Relaxed crystal structures

ScInF6 (R-3), relaxed in r2SCAN0:
{"group": "R-3", "cell": {"a": 5.584, "c": 14.103}, "sites": [["Sc", "3a", 0, 0, 0], ["In", "3b", 0, 0, 0.5], ["F", "18f", 0.0044, 0.432, 0.7489]]}

LaSc7In8F48 (R-3), relaxed in r2SCAN0:
{"group": "R-3", "cell": {"a": 11.244, "c": 28.46}, "sites": [["La", "3a", 0, 0, 0], ["Sc", "3b", 0, 0, 0.5], ["Sc", "9e", 0.5, 0, 0], ["Sc", "9d", 0.5, 0, 0.5], ["In", "6c", 0, 0, 0.2501], ["In", "18f", 0.6575, 0.8284, 0.0855], ["F", "18f", 0.8196, 0.8527, 0.0468], ["F", "18f", 0.3445, 0.8849, 0.0446], ["F", "18f", 0.8369, 0.395, 0.0416], ["F", "18f", 0.3274, 0.3835, 0.038], ["F", "18f", 0.8414, 0.8749, 0.5409], ["F", "18f", 0.3408, 0.8911, 0.5441], ["F", "18f", 0.8363, 0.3975, 0.5415], ["F", "18f", 0.3238, 0.3769, 0.5348]]}

SrSc7In7HfF48 (P1), relaxed in r2SCAN0:
{"group": "P1", "cell": {"a": 11.492, "b": 11.487, "c": 11.481, "alpha": 58.38, "beta": 58.37, "gamma": 58.39}, "sites": [["Sr", "1a", 0.0077, -0.0068, -0.0091], ["Hf", "1a", 0.7478, 0.2522, 0.2518], ["Sc", "1a", 0.4972, 0.4999, 0.5048], ["Sc", "1a", 0.5002, -0.001, 0.0011], ["Sc", "1a", 0.0019, 0.5053, -0.0031], ["Sc", "1a", 0.0044, -0.0037, 0.5003], ["Sc", "1a", -0.0004, 0.4991, 0.5008], ["Sc", "1a", 0.4991, -0.0041, 0.5023], ["Sc", "1a", 0.4948, 0.5043, -0.0026], ["In", "1a", 0.2502, 0.2502, 0.2502], ["In", "1a", 0.7498, 0.7497, 0.7498], ["In", "1a", 0.2561, 0.7448, 0.252], ["In", "1a", 0.2507, 0.2547, 0.7485], ["In", "1a", 0.255, 0.7489, 0.7412], ["In", "1a", 0.7443, 0.2531, 0.7488], ["In", "1a", 0.7479, 0.743, 0.2551], ["F", "1a", 0.8662, 0.0844, 0.1908], ["F", "1a", 0.2042, 0.8605, 0.0728], ["F", "1a", 0.0732, 0.1996, 0.8758], ["F", "1a", 0.1385, 0.9349, 0.7803], ["F", "1a", 0.7987, 0.1365, 0.9268], ["F", "1a", 0.9271, 0.7952, 0.1338], ["F", "1a", 0.3931, 0.5773, 0.1635], ["F", "1a", 0.1601, 0.3856, 0.5847], ["F", "1a", 0.5921, 0.1607, 0.3822], ["F", "1a", 0.6095, 0.4197, 0.8386], ["F", "1a", 0.8366, 0.611, 0.4205], ["F", "1a", 0.4251, 0.8316, 0.6102], ["F", "1a", 0.8778, 0.5967, 0.6505], ["F", "1a", 0.651, 0.8817, 0.5948], ["F", "1a", 0.5972, 0.6482, 0.8792], ["F", "1a", 0.1216, 0.403, 0.3497], ["F", "1a", 0.3527, 0.122, 0.4023], ["F", "1a", 0.4043, 0.3501, 0.1219], ["F", "1a", 0.3711, 0.0941, 0.652], ["F", "1a", 0.656, 0.3663, 0.0979], ["F", "1a", 0.094, 0.6532, 0.3699], ["F", "1a", 0.6339, 0.9088, 0.3436], ["F", "1a", 0.3393, 0.6357, 0.9089], ["F", "1a", 0.9072, 0.3434, 0.6318], ["F", "1a", 0.3791, 0.576, 0.6685], ["F", "1a", 0.6624, 0.3774, 0.5807], ["F", "1a", 0.5809, 0.6595, 0.3817], ["F", "1a", 0.6224, 0.4103, 0.3412], ["F", "1a", 0.3397, 0.6187, 0.4189], ["F", "1a", 0.4188, 0.3369, 0.6186], ["F", "1a", 0.882, 0.094, 0.6498], ["F", "1a", 0.6541, 0.8818, 0.0944], ["F", "1a", 0.0897, 0.6604, 0.8827], ["F", "1a", 0.1123, 0.9091, 0.3434], ["F", "1a", 0.347, 0.116, 0.9073], ["F", "1a", 0.8998, 0.347, 0.1191], ["F", "1a", 0.3775, 0.1, 0.148], ["F", "1a", 0.1449, 0.3775, 0.1008], ["F", "1a", 0.0993, 0.1469, 0.3763], ["F", "1a", 0.6228, 0.8982, 0.8541], ["F", "1a", 0.8528, 0.62, 0.901], ["F", "1a", 0.8988, 0.8551, 0.6211], ["F", "1a", 0.8573, 0.5815, 0.1614], ["F", "1a", 0.1656, 0.8538, 0.5785], ["F", "1a", 0.5855, 0.1586, 0.86], ["F", "1a", 0.1408, 0.4168, 0.8411], ["F", "1a", 0.8419, 0.142, 0.4041], ["F", "1a", 0.4145, 0.8398, 0.1427]]}

AcSc7In8F48 (R-3), relaxed in r2SCAN0:
{"group": "R-3", "cell": {"a": 11.193, "c": 28.572}, "sites": [["Ac", "3a", 0, 0, 0], ["Sc", "3b", 0, 0, 0.5], ["Sc", "9e", 0.5, 0, 0], ["Sc", "9d", 0.5, 0, 0.5], ["In", "6c", 0, 0, 0.2502], ["In", "18f", 0.6554, 0.8271, 0.086], ["F", "18f", 0.8156, 0.8429, 0.0484], ["F", "18f", 0.346, 0.8818, 0.0449], ["F", "18f", 0.8374, 0.3938, 0.0418], ["F", "18f", 0.3259, 0.3808, 0.0376], ["F", "18f", 0.8428, 0.8713, 0.5409], ["F", "18f", 0.341, 0.8896, 0.5445], ["F", "18f", 0.8365, 0.3968, 0.5416], ["F", "18f", 0.3217, 0.3729, 0.5336]]}

AcSc7In8F48 (P-1), relaxed in r2SCAN0:
{"group": "P-1", "cell": {"a": 9.641, "b": 9.768, "c": 11.489, "alpha": 87.87, "beta": 106.22, "gamma": 99.67}, "sites": [["Ac", "1a", 0, 0, 0], ["Sc", "1b", 0, 0, 0.5], ["Sc", "2i", 0.5051, 0.7586, 0.1259], ["Sc", "2i", 0.0048, 0.5026, 0.2505], ["Sc", "2i", 0.4913, 0.2555, 0.373], ["In", "2i", 0.2567, 0.3915, 0.0609], ["In", "2i", 0.743, 0.1334, 0.1967], ["In", "2i", 0.2628, 0.8717, 0.3249], ["In", "2i", 0.7508, 0.6242, 0.4339], ["F", "2i", 0.075, 0.2442, 0.0216], ["F", "2i", 0.8618, 0.0119, 0.1396], ["F", "2i", 0.2057, 0.9649, 0.1621], ["F", "2i", 0.5772, 0.9619, 0.1533], ["F", "2i", 0.3868, 0.7703, 0.2443], ["F", "2i", 0.6653, 0.7111, 0.2681], ["F", "2i", 0.0902, 0.7069, 0.2722], ["F", "2i", 0.8796, 0.5274, 0.3597], ["F", "2i", 0.1589, 0.4568, 0.3984], ["F", "2i", 0.5821, 0.4578, 0.3927], ["F", "2i", 0.3744, 0.2793, 0.4866], ["F", "2i", 0.6606, 0.2194, 0.513], ["F", "2i", 0.0922, 0.2005, 0.5241], ["F", "2i", 0.8793, 0.0293, 0.6134], ["F", "2i", 0.1652, 0.9432, 0.6335], ["F", "2i", 0.5795, 0.9507, 0.6302], ["F", "2i", 0.3865, 0.7629, 0.7393], ["F", "2i", 0.6652, 0.7029, 0.7739], ["F", "2i", 0.0854, 0.701, 0.7706], ["F", "2i", 0.8625, 0.5071, 0.8545], ["F", "2i", 0.1642, 0.4696, 0.8928], ["F", "2i", 0.5749, 0.446, 0.8987], ["F", "2i", 0.3676, 0.2712, 0.9829], ["F", "2i", 0.6562, 0.2031, 0.0216]]}

LaSc7In8F48 (R-3), relaxed in PBEsol:
{"group": "R-3", "cell": {"a": 11.36, "c": 28.51}, "sites": [["La", "3a", 0, 0, 0], ["Sc", "3b", 0, 0, 0.5], ["Sc", "9e", 0.5, 0, 0], ["Sc", "9d", 0.5, 0, 0.5], ["In", "6c", 0, 0, 0.2501], ["In", "18f", 0.6578, 0.8287, 0.0855], ["F", "18f", 0.8208, 0.8569, 0.0463], ["F", "18f", 0.3457, 0.8893, 0.0448], ["F", "18f", 0.8374, 0.4, 0.0414], ["F", "18f", 0.3276, 0.3869, 0.0375], ["F", "18f", 0.8417, 0.8775, 0.5407], ["F", "18f", 0.3424, 0.8952, 0.5444], ["F", "18f", 0.8369, 0.4028, 0.5413], ["F", "18f", 0.324, 0.381, 0.5344]]}

TlLaSc7In7F48 (R3), relaxed in r2SCAN0:
{"group": "R3", "cell": {"a": 11.199, "c": 28.603}, "sites": [["La", "3a", 0, 0, -0.0002], ["Tl", "3a", 0, 0, 0.2504], ["Sc", "3a", 0, 0, 0.5], ["Sc", "9b", 0.5014, 0.0024, 0.0006], ["Sc", "9b", 0.4986, -0.0023, 0.4996], ["In", "3a", 0, 0, 0.7499], ["In", "9b", 0.6575, 0.8283, 0.0855], ["In", "9b", 0.3429, 0.1718, 0.9146], ["F", "9b", 0.8199, 0.8531, 0.0469], ["F", "9b", 0.1814, 0.1485, 0.9535], ["F", "9b", 0.3422, 0.8816, 0.0433], ["F", "9b", 0.6587, 0.1217, 0.9569], ["F", "9b", 0.8355, 0.386, 0.0418], ["F", "9b", 0.1588, 0.6163, 0.9598], ["F", "9b", 0.3313, 0.3808, 0.0401], ["F", "9b", 0.6694, 0.618, 0.9607], ["F", "9b", 0.8411, 0.8742, 0.5407], ["F", "9b", 0.1588, 0.1254, 0.4592], ["F", "9b", 0.3375, 0.8851, 0.5429], ["F", "9b", 0.6614, 0.1122, 0.4572], ["F", "9b", 0.8399, 0.3862, 0.5401], ["F", "9b", 0.1652, 0.612, 0.4585], ["F", "9b", 0.3269, 0.3752, 0.5363], ["F", "9b", 0.6722, 0.6266, 0.4632]]}

SrSc7In7SnF48 (P1), relaxed in r2SCAN0:
{"group": "P1", "cell": {"a": 11.47, "b": 11.472, "c": 11.46, "alpha": 58.18, "beta": 58.18, "gamma": 58.22}, "sites": [["Sr", "1a", 0.005, 0.9959, 0.9935], ["Sn", "1a", 0.746, 0.2529, 0.2554], ["Sc", "1a", 0.498, 0.4999, 0.5037], ["Sc", "1a", 0.5003, 0.9993, 0.0009], ["Sc", "1a", 0.001, 0.5034, 0.9987], ["Sc", "1a", 0.0034, 0.997, 0.4998], ["Sc", "1a", -0.0003, 0.4991, 0.5008], ["Sc", "1a", 0.5004, 0.9966, 0.5017], ["Sc", "1a", 0.4962, 0.5024, 0.9993], ["In", "1a", 0.2504, 0.2498, 0.2507], ["In", "1a", 0.75, 0.749, 0.7504], ["In", "1a", 0.2558, 0.7453, 0.2514], ["In", "1a", 0.251, 0.2549, 0.7478], ["In", "1a", 0.2546, 0.7488, 0.7424], ["In", "1a", 0.7443, 0.2531, 0.7487], ["In", "1a", 0.7487, 0.7435, 0.2547], ["F", "1a", 0.8631, 0.0876, 0.1935], ["F", "1a", 0.2059, 0.8616, 0.0703], ["F", "1a", 0.0709, 0.203, 0.8726], ["F", "1a", 0.1369, 0.934, 0.7838], ["F", "1a", 0.7959, 0.1339, 0.9291], ["F", "1a", 0.9299, 0.7934, 0.1349], ["F", "1a", 0.3908, 0.5749, 0.1665], ["F", "1a", 0.1637, 0.3856, 0.5807], ["F", "1a", 0.5906, 0.1657, 0.3838], ["F", "1a", 0.6132, 0.4207, 0.8375], ["F", "1a", 0.8336, 0.612, 0.4235], ["F", "1a", 0.4252, 0.8325, 0.6102], ["F", "1a", 0.8782, 0.5925, 0.6545], ["F", "1a", 0.6544, 0.88, 0.5923], ["F", "1a", 0.595, 0.6497, 0.8818], ["F", "1a", 0.1215, 0.4068, 0.3459], ["F", "1a", 0.3509, 0.1238, 0.4047], ["F", "1a", 0.4081, 0.3461, 0.1214], ["F", "1a", 0.3729, 0.0919, 0.6541], ["F", "1a", 0.6584, 0.3648, 0.1017], ["F", "1a", 0.0907, 0.6567, 0.3706], ["F", "1a", 0.6338, 0.9118, 0.3408], ["F", "1a", 0.3406, 0.6328, 0.91], ["F", "1a", 0.9101, 0.3404, 0.6308], ["F", "1a", 0.3797, 0.5762, 0.6675], ["F", "1a", 0.6645, 0.3781, 0.5781], ["F", "1a", 0.5802, 0.6611, 0.3798], ["F", "1a", 0.6245, 0.4118, 0.335], ["F", "1a", 0.3389, 0.6182, 0.4194], ["F", "1a", 0.4213, 0.3354, 0.618], ["F", "1a", 0.8799, 0.0918, 0.652], ["F", "1a", 0.657, 0.8814, 0.0915], ["F", "1a", 0.0892, 0.659, 0.8834], ["F", "1a", 0.1129, 0.912, 0.3408], ["F", "1a", 0.3442, 0.1167, 0.9098], ["F", "1a", 0.8982, 0.3432, 0.1247], ["F", "1a", 0.3777, 0.0956, 0.1524], ["F", "1a", 0.1479, 0.3748, 0.0987], ["F", "1a", 0.0961, 0.1497, 0.3775], ["F", "1a", 0.6232, 0.9018, 0.8504], ["F", "1a", 0.8497, 0.6199, 0.9049], ["F", "1a", 0.9018, 0.8519, 0.6201], ["F", "1a", 0.8588, 0.579, 0.1644], ["F", "1a", 0.1654, 0.8556, 0.5783], ["F", "1a", 0.5814, 0.1628, 0.8601], ["F", "1a", 0.1393, 0.4181, 0.8398], ["F", "1a", 0.8352, 0.1448, 0.4077], ["F", "1a", 0.4172, 0.8373, 0.1416]]}

SrSc7In7TiF48 (P1), relaxed in r2SCAN0:
{"group": "P1", "cell": {"a": 11.439, "b": 11.448, "c": 11.425, "alpha": 58.1, "beta": 58.12, "gamma": 58.19}, "sites": [["Sr", "1a", 0.0033, 0.9959, 0.9965], ["Ti", "1a", 0.7457, 0.2544, 0.255], ["Sc", "1a", 0.5001, 0.4982, 0.502], ["Sc", "1a", 0.5002, -0.0006, 0.0011], ["Sc", "1a", 0.9992, 0.5023, 0.0006], ["Sc", "1a", 0.0014, 0.9994, 0.4971], ["Sc", "1a", -0.0005, 0.499, 0.5011], ["Sc", "1a", 0.503, 0.9991, 0.4987], ["Sc", "1a", 0.4977, 0.5009, 0.001], ["In", "1a", 0.2504, 0.2502, 0.2505], ["In", "1a", 0.75, 0.7491, 0.7505], ["In", "1a", 0.2559, 0.745, 0.2516], ["In", "1a", 0.2509, 0.2547, 0.7479], ["In", "1a", 0.2548, 0.7492, 0.7416], ["In", "1a", 0.7447, 0.2525, 0.7493], ["In", "1a", 0.7487, 0.7433, 0.2552], ["F", "1a", 0.8583, 0.1047, 0.1886], ["F", "1a", 0.2073, 0.8619, 0.0689], ["F", "1a", 0.07, 0.2031, 0.8697], ["F", "1a", 0.1348, 0.9326, 0.7873], ["F", "1a", 0.7948, 0.1302, 0.9313], ["F", "1a", 0.9318, 0.7909, 0.1388], ["F", "1a", 0.3873, 0.5724, 0.1697], ["F", "1a", 0.1666, 0.3853, 0.5777], ["F", "1a", 0.6019, 0.1644, 0.3796], ["F", "1a", 0.6193, 0.4204, 0.8379], ["F", "1a", 0.83, 0.6127, 0.4277], ["F", "1a", 0.4236, 0.8372, 0.6069], ["F", "1a", 0.8788, 0.5883, 0.659], ["F", "1a", 0.6569, 0.8764, 0.5903], ["F", "1a", 0.5944, 0.6499, 0.8864], ["F", "1a", 0.1209, 0.4111, 0.3418], ["F", "1a", 0.3512, 0.1295, 0.4044], ["F", "1a", 0.4106, 0.3438, 0.1183], ["F", "1a", 0.3774, 0.0918, 0.6532], ["F", "1a", 0.6564, 0.3625, 0.1128], ["F", "1a", 0.0871, 0.6599, 0.3721], ["F", "1a", 0.6349, 0.9155, 0.3364], ["F", "1a", 0.3441, 0.6317, 0.908], ["F", "1a", 0.9138, 0.3367, 0.63], ["F", "1a", 0.3809, 0.5774, 0.6653], ["F", "1a", 0.6662, 0.3802, 0.5773], ["F", "1a", 0.579, 0.6625, 0.3774], ["F", "1a", 0.6265, 0.4029, 0.3394], ["F", "1a", 0.3383, 0.6166, 0.4204], ["F", "1a", 0.4216, 0.3343, 0.6218], ["F", "1a", 0.875, 0.0916, 0.6517], ["F", "1a", 0.6603, 0.8804, 0.0886], ["F", "1a", 0.0906, 0.6562, 0.8851], ["F", "1a", 0.1138, 0.9154, 0.3365], ["F", "1a", 0.3406, 0.1168, 0.9135], ["F", "1a", 0.8865, 0.3461, 0.1294], ["F", "1a", 0.378, 0.091, 0.1573], ["F", "1a", 0.1486, 0.3696, 0.0979], ["F", "1a", 0.0937, 0.1524, 0.3798], ["F", "1a", 0.6226, 0.9064, 0.8461], ["F", "1a", 0.847, 0.6239, 0.9073], ["F", "1a", 0.9023, 0.852, 0.6155], ["F", "1a", 0.8607, 0.576, 0.168], ["F", "1a", 0.1623, 0.8577, 0.5785], ["F", "1a", 0.5776, 0.1663, 0.8617], ["F", "1a", 0.1346, 0.4187, 0.84], ["F", "1a", 0.8361, 0.1485, 0.3973], ["F", "1a", 0.4202, 0.8343, 0.1407]]}

BiSc7In8F48 (R-3), relaxed in r2SCAN0:
{"group": "R-3", "cell": {"a": 11.214, "c": 28.4}, "sites": [["Bi", "3a", 0, 0, 0], ["Sc", "3b", 0, 0, 0.5], ["Sc", "9e", 0.5, 0, 0], ["Sc", "9d", 0.5, 0, 0.5], ["In", "6c", 0, 0, 0.2501], ["In", "18f", 0.6599, 0.8297, 0.0849], ["F", "18f", 0.8238, 0.8571, 0.0454], ["F", "18f", 0.3424, 0.8838, 0.0438], ["F", "18f", 0.8367, 0.3913, 0.0415], ["F", "18f", 0.3291, 0.3824, 0.0387], ["F", "18f", 0.8398, 0.8763, 0.5409], ["F", "18f", 0.3396, 0.8884, 0.5435], ["F", "18f", 0.8361, 0.3926, 0.5414], ["F", "18f", 0.3266, 0.3773, 0.5364]]}

PbSc7In7SnF48 (P1), relaxed in r2SCAN0:
{"group": "P1", "cell": {"a": 11.463, "b": 11.482, "c": 11.455, "alpha": 57.74, "beta": 57.79, "gamma": 57.86}, "sites": [["Pb", "1a", 0.0081, 0.9856, 1.0028], ["Sn", "1a", 0.7421, 0.2541, 0.2595], ["Sc", "1a", 0.4961, 0.4997, 0.5069], ["Sc", "1a", 0.501, 0.9999, -0.0001], ["Sc", "1a", -0.0019, 0.5028, 1], ["Sc", "1a", 0.0033, 0.998, 0.4983], ["Sc", "1a", 0.0011, 0.5013, 0.498], ["Sc", "1a", 0.5006, 0.9963, 0.5002], ["Sc", "1a", 0.4965, 0.502, 1], ["In", "1a", 0.2502, 0.2507, 0.2493], ["In", "1a", 0.7496, 0.7499, 0.7493], ["In", "1a", 0.2597, 0.7449, 0.2497], ["In", "1a", 0.2501, 0.2529, 0.7476], ["In", "1a", 0.2521, 0.7491, 0.7446], ["In", "1a", 0.7476, 0.2522, 0.7484], ["In", "1a", 0.7484, 0.741, 0.2541], ["F", "1a", 0.857, 0.0814, 0.2099], ["F", "1a", 0.2291, 0.8577, 0.0565], ["F", "1a", 0.069, 0.2, 0.8663], ["F", "1a", 0.1328, 0.9355, 0.7874], ["F", "1a", 0.8015, 0.1295, 0.9291], ["F", "1a", 0.9399, 0.7742, 0.1274], ["F", "1a", 0.3924, 0.5691, 0.1714], ["F", "1a", 0.1673, 0.3872, 0.576], ["F", "1a", 0.5817, 0.1721, 0.386], ["F", "1a", 0.6167, 0.4202, 0.8375], ["F", "1a", 0.8314, 0.6148, 0.4249], ["F", "1a", 0.4245, 0.8314, 0.6131], ["F", "1a", 0.8801, 0.5916, 0.6547], ["F", "1a", 0.6583, 0.8808, 0.5869], ["F", "1a", 0.5916, 0.6533, 0.88], ["F", "1a", 0.1223, 0.4107, 0.3414], ["F", "1a", 0.3473, 0.1223, 0.4072], ["F", "1a", 0.412, 0.3423, 0.1215], ["F", "1a", 0.3736, 0.0882, 0.6559], ["F", "1a", 0.6609, 0.365, 0.1003], ["F", "1a", 0.0897, 0.6624, 0.3647], ["F", "1a", 0.6347, 0.912, 0.3375], ["F", "1a", 0.3374, 0.6305, 0.9135], ["F", "1a", 0.9135, 0.3406, 0.627], ["F", "1a", 0.3775, 0.5744, 0.6721], ["F", "1a", 0.6655, 0.3786, 0.5782], ["F", "1a", 0.5755, 0.6638, 0.3825], ["F", "1a", 0.6213, 0.4164, 0.3344], ["F", "1a", 0.3349, 0.6182, 0.424], ["F", "1a", 0.4214, 0.3332, 0.6207], ["F", "1a", 0.8815, 0.0894, 0.6535], ["F", "1a", 0.6609, 0.8817, 0.0873], ["F", "1a", 0.0852, 0.6604, 0.88], ["F", "1a", 0.1147, 0.914, 0.337], ["F", "1a", 0.3412, 0.1175, 0.9124], ["F", "1a", 0.8998, 0.3384, 0.1266], ["F", "1a", 0.3775, 0.0937, 0.154], ["F", "1a", 0.1506, 0.3776, 0.0939], ["F", "1a", 0.092, 0.1547, 0.3743], ["F", "1a", 0.6223, 0.9061, 0.8459], ["F", "1a", 0.8437, 0.6199, 0.909], ["F", "1a", 0.9054, 0.8491, 0.6198], ["F", "1a", 0.8528, 0.5717, 0.1706], ["F", "1a", 0.1675, 0.8595, 0.5759], ["F", "1a", 0.5815, 0.1648, 0.861], ["F", "1a", 0.1334, 0.4158, 0.8411], ["F", "1a", 0.8283, 0.1477, 0.4151], ["F", "1a", 0.4236, 0.8331, 0.1445]]}

PbSc7In7TiF48 (P1), relaxed in r2SCAN0:
{"group": "P1", "cell": {"a": 11.433, "b": 11.474, "c": 11.413, "alpha": 57.82, "beta": 57.95, "gamma": 58.11}, "sites": [["Pb", "1a", 0.0068, 0.9801, 1.0138], ["Ti", "1a", 0.74, 0.2563, 0.2614], ["Sc", "1a", 0.4972, 0.4985, 0.5072], ["Sc", "1a", 0.501, 0.0007, -0.0011], ["Sc", "1a", 0.9949, 0.501, 0.0028], ["Sc", "1a", 0.0013, 1.0008, 0.4949], ["Sc", "1a", 0.0018, 0.502, 0.4972], ["Sc", "1a", 0.5037, 0.9984, 0.4964], ["Sc", "1a", 0.4986, 0.5001, 0.0027], ["In", "1a", 0.2504, 0.2514, 0.2484], ["In", "1a", 0.7495, 0.7504, 0.7487], ["In", "1a", 0.2613, 0.7444, 0.2491], ["In", "1a", 0.2494, 0.251, 0.7479], ["In", "1a", 0.2509, 0.7496, 0.746], ["In", "1a", 0.7504, 0.2504, 0.7493], ["In", "1a", 0.7487, 0.7407, 0.2527], ["F", "1a", 0.8493, 0.0997, 0.2089], ["F", "1a", 0.2354, 0.8525, 0.0528], ["F", "1a", 0.0739, 0.1894, 0.8587], ["F", "1a", 0.1291, 0.9283, 0.8021], ["F", "1a", 0.8103, 0.1202, 0.9268], ["F", "1a", 0.9422, 0.7703, 0.1208], ["F", "1a", 0.392, 0.5667, 0.1746], ["F", "1a", 0.1684, 0.389, 0.5745], ["F", "1a", 0.5915, 0.171, 0.3838], ["F", "1a", 0.6248, 0.4141, 0.8431], ["F", "1a", 0.8324, 0.6171, 0.4231], ["F", "1a", 0.4197, 0.8384, 0.6107], ["F", "1a", 0.8813, 0.5911, 0.6552], ["F", "1a", 0.6598, 0.8773, 0.5854], ["F", "1a", 0.5931, 0.6516, 0.8831], ["F", "1a", 0.123, 0.412, 0.3396], ["F", "1a", 0.3497, 0.1259, 0.4045], ["F", "1a", 0.4135, 0.3413, 0.1201], ["F", "1a", 0.3792, 0.0897, 0.6519], ["F", "1a", 0.6579, 0.3624, 0.1131], ["F", "1a", 0.0887, 0.6651, 0.3624], ["F", "1a", 0.6384, 0.9134, 0.3335], ["F", "1a", 0.3429, 0.6274, 0.9113], ["F", "1a", 0.9152, 0.3407, 0.6253], ["F", "1a", 0.3778, 0.578, 0.6699], ["F", "1a", 0.6647, 0.3812, 0.5811], ["F", "1a", 0.5755, 0.664, 0.3818], ["F", "1a", 0.6215, 0.4065, 0.3431], ["F", "1a", 0.3351, 0.6181, 0.4244], ["F", "1a", 0.4173, 0.3351, 0.6274], ["F", "1a", 0.8788, 0.0914, 0.6504], ["F", "1a", 0.6616, 0.8818, 0.0856], ["F", "1a", 0.0882, 0.6544, 0.8796], ["F", "1a", 0.1147, 0.9155, 0.3336], ["F", "1a", 0.339, 0.1164, 0.9143], ["F", "1a", 0.8862, 0.3418, 0.1325], ["F", "1a", 0.3778, 0.0933, 0.1543], ["F", "1a", 0.1491, 0.3749, 0.0945], ["F", "1a", 0.0921, 0.1554, 0.374], ["F", "1a", 0.6214, 0.9085, 0.8433], ["F", "1a", 0.8421, 0.6238, 0.9095], ["F", "1a", 0.9041, 0.8515, 0.6156], ["F", "1a", 0.8511, 0.5683, 0.1743], ["F", "1a", 0.162, 0.864, 0.5788], ["F", "1a", 0.5817, 0.1656, 0.8621], ["F", "1a", 0.1238, 0.4091, 0.848], ["F", "1a", 0.8287, 0.1526, 0.4063], ["F", "1a", 0.4247, 0.833, 0.1444]]}

PbSc7In7GeF48 (P1), relaxed in r2SCAN0:
{"group": "P1", "cell": {"a": 11.392, "b": 11.457, "c": 11.356, "alpha": 57.52, "beta": 57.67, "gamma": 57.94}, "sites": [["Pb", "1a", 0.0051, 0.9783, 1.0206], ["Ge", "1a", 0.7372, 0.2575, 0.2644], ["Sc", "1a", 0.4983, 0.497, 0.5064], ["Sc", "1a", 0.501, 0.0006, -0.0017], ["Sc", "1a", 0.9926, 0.4983, 0.0054], ["Sc", "1a", -0.0002, 1.0017, 0.4924], ["Sc", "1a", 0.0021, 0.5022, 0.4961], ["Sc", "1a", 0.5059, 0.9992, 0.4942], ["Sc", "1a", 0.5001, 0.497, 0.0049], ["In", "1a", 0.2504, 0.2508, 0.248], ["In", "1a", 0.7494, 0.7495, 0.749], ["In", "1a", 0.2618, 0.7444, 0.2469], ["In", "1a", 0.2486, 0.2494, 0.7478], ["In", "1a", 0.2498, 0.7496, 0.7467], ["In", "1a", 0.7521, 0.2484, 0.7498], ["In", "1a", 0.7497, 0.7407, 0.2514], ["F", "1a", 0.8442, 0.1103, 0.2037], ["F", "1a", 0.2421, 0.8513, 0.0462], ["F", "1a", 0.0733, 0.1867, 0.854], ["F", "1a", 0.1268, 0.9262, 0.8069], ["F", "1a", 0.8119, 0.1139, 0.9287], ["F", "1a", 0.9465, 0.7659, 0.119], ["F", "1a", 0.3873, 0.5622, 0.1791], ["F", "1a", 0.1723, 0.3888, 0.5697], ["F", "1a", 0.5926, 0.1769, 0.3842], ["F", "1a", 0.6314, 0.4127, 0.8427], ["F", "1a", 0.8286, 0.6189, 0.4264], ["F", "1a", 0.4201, 0.8394, 0.6098], ["F", "1a", 0.8821, 0.586, 0.6595], ["F", "1a", 0.665, 0.8748, 0.5804], ["F", "1a", 0.5896, 0.6535, 0.8852], ["F", "1a", 0.1232, 0.4165, 0.3337], ["F", "1a", 0.347, 0.1285, 0.4074], ["F", "1a", 0.4193, 0.3347, 0.119], ["F", "1a", 0.3833, 0.0865, 0.6533], ["F", "1a", 0.6579, 0.3629, 0.1201], ["F", "1a", 0.0845, 0.6697, 0.3616], ["F", "1a", 0.6387, 0.9169, 0.3283], ["F", "1a", 0.3443, 0.6225, 0.9122], ["F", "1a", 0.9196, 0.337, 0.6222], ["F", "1a", 0.3783, 0.5781, 0.6684], ["F", "1a", 0.6672, 0.381, 0.579], ["F", "1a", 0.5746, 0.6648, 0.3791], ["F", "1a", 0.6253, 0.4031, 0.3374], ["F", "1a", 0.3348, 0.6161, 0.4245], ["F", "1a", 0.4184, 0.333, 0.6288], ["F", "1a", 0.8751, 0.0889, 0.6514], ["F", "1a", 0.6658, 0.8805, 0.0806], ["F", "1a", 0.0871, 0.6522, 0.8783], ["F", "1a", 0.1158, 0.9188, 0.328], ["F", "1a", 0.3345, 0.1168, 0.9184], ["F", "1a", 0.8802, 0.3389, 0.1417], ["F", "1a", 0.3778, 0.0868, 0.1602], ["F", "1a", 0.1537, 0.3717, 0.0895], ["F", "1a", 0.0867, 0.16, 0.3734], ["F", "1a", 0.6209, 0.9133, 0.8376], ["F", "1a", 0.8362, 0.6248, 0.9153], ["F", "1a", 0.908, 0.8473, 0.6135], ["F", "1a", 0.8528, 0.5631, 0.1798], ["F", "1a", 0.1616, 0.867, 0.5766], ["F", "1a", 0.5778, 0.1693, 0.8635], ["F", "1a", 0.1173, 0.408, 0.8484], ["F", "1a", 0.8198, 0.1549, 0.4069], ["F", "1a", 0.4291, 0.8287, 0.1431]]}
